Relaxed crystal structures

RbPd2Tl9 (P6/mmm), relaxed in r2SCAN:
{"group": "P6/mmm", "cell": {"a": 9.516, "c": 4.475}, "sites": [["Rb", "1a", 0, 0, 0], ["Pd", "2c", "1/3", "2/3", 0], ["Tl", "3f", 0.5, 0, 0], ["Tl", "6m", 0.2083, 0.4166, 0.5]]}

SrPd3Tl2 (P6/mmm), relaxed in r2SCAN:
{"group": "P6/mmm", "cell": {"a": 5.893, "c": 4.374}, "sites": [["Sr", "1a", 0, 0, 0], ["Pd", "3g", 0.5, 0, 0.5], ["Tl", "2c", "1/3", "2/3", 0]]}

NaPd4Tl6 (I-42m), relaxed in r2SCAN:
{"group": "I-42m", "cell": {"a": 7.173, "c": 10.179}, "sites": [["Na", "2a", 0, 0, 0], ["Pd", "8i", 0.1681, 0.1681, 0.4267], ["Tl", "4c", 0, 0.5, 0], ["Tl", "8i", 0.1757, 0.1757, 0.7134]]}

LiPdTl4 (I4/mcm), relaxed in r2SCAN:
{"group": "I4/mcm", "cell": {"a": 6.75, "c": 12.378}, "sites": [["Li", "4c", 0, 0, 0], ["Pd", "4a", 0, 0, 0.25], ["Tl", "16l", 0.1717, 0.6717, 0.1311]]}

PdTlPb (Fmmm), relaxed in r2SCAN:
{"group": "Fmmm", "cell": {"a": 5.937, "b": 9.53, "c": 9.815}, "sites": [["Pd", "8f", 0.25, 0.25, 0.25], ["Tl", "8h", 0, 0.1674, 0], ["Pb", "8i", 0, 0, 0.3369]]}

Pd3Tl2Sb (Cmcm), relaxed in r2SCAN:
{"group": "Cmcm", "cell": {"a": 12.99, "b": 6.562, "c": 5.742}, "sites": [["Pd", "4c", 0, 0.1776, 0.25], ["Pd", "8e", 0.3834, 0, 0], ["Tl", "8g", 0.2082, 0.1531, 0.25], ["Sb", "4c", 0, 0.7709, 0.25]]}

SrPdTl2 (Cmcm), relaxed in r2SCAN:
{"group": "Cmcm", "cell": {"a": 4.474, "b": 11.189, "c": 8.266}, "sites": [["Sr", "4c", 0, 0.0642, 0.25], ["Pd", "4c", 0, 0.7817, 0.25], ["Tl", "8f", 0, 0.3522, 0.0505]]}

NaPd2Tl3 (Cmcm), relaxed in r2SCAN:
{"group": "Cmcm", "cell": {"a": 10.024, "b": 9.259, "c": 5.759}, "sites": [["Na", "4c", 0, 0.0765, 0.25], ["Pd", "8e", 0.2696, 0, 0], ["Tl", "4c", 0, 0.4106, 0.25], ["Tl", "8g", 0.1629, 0.7604, 0.25]]}

Ba3Pd4Tl7 (C2/m), relaxed in r2SCAN:
{"group": "C2/m", "cell": {"a": 17.718, "b": 4.732, "c": 10.557, "beta": 121.89}, "sites": [["Ba", "2a", 0, 0, 0], ["Ba", "4i", 0.3101, 0, 0.2989], ["Pd", "4i", 0.1197, 0, 0.8469], ["Pd", "4i", 0.3395, 0, 0.72], ["Tl", "2c", 0, 0, 0.5], ["Tl", "4i", 0.1628, 0, 0.4299], ["Tl", "4i", 0.319, 0, 0.9684], ["Tl", "4i", 0.4968, 0, 0.7164]]}

YPdTl (P-62m), relaxed in r2SCAN:
{"group": "P-62m", "cell": {"a": 7.806, "c": 3.781}, "sites": [["Y", "3f", 0.403, 0, 0], ["Pd", "1a", 0, 0, 0], ["Pd", "2d", "1/3", "2/3", 0.5], ["Tl", "3g", 0.7326, 0, 0.5]]}

Sr2Pd3Tl5 (Cmc21), relaxed in r2SCAN:
{"group": "Cmc2_1", "cell": {"a": 4.687, "b": 27.266, "c": 7.753}, "sites": [["Sr", "4a", 0, 0.0254, 0], ["Sr", "4a", 0, 0.3239, 0.0772], ["Pd", "4a", 0, 0.1092, 0.7476], ["Pd", "4a", 0, 0.2715, 0.5919], ["Pd", "4a", 0, 0.4532, 0.791], ["Tl", "4a", 0, 0.0975, 0.3779], ["Tl", "4a", 0, 0.2045, 0.8837], ["Tl", "4a", 0, 0.2095, 0.2864], ["Tl", "4a", 0, 0.375, 0.5327], ["Tl", "4a", 0, 0.4486, 0.1717]]}

LaPdTl (P-62m), relaxed in r2SCAN:
{"group": "P-62m", "cell": {"a": 7.976, "c": 4.019}, "sites": [["La", "3f", 0.4088, 0, 0], ["Pd", "1a", 0, 0, 0], ["Pd", "2d", "1/3", "2/3", 0.5], ["Tl", "3g", 0.7427, 0, 0.5]]}

KPd4Tl6 (I-42m), relaxed in r2SCAN:
{"group": "I-42m", "cell": {"a": 7.224, "c": 10.266}, "sites": [["K", "2a", 0, 0, 0], ["Pd", "8i", 0.1621, 0.1621, 0.4222], ["Tl", "4c", 0, 0.5, 0], ["Tl", "8i", 0.1833, 0.1833, 0.7088]]}
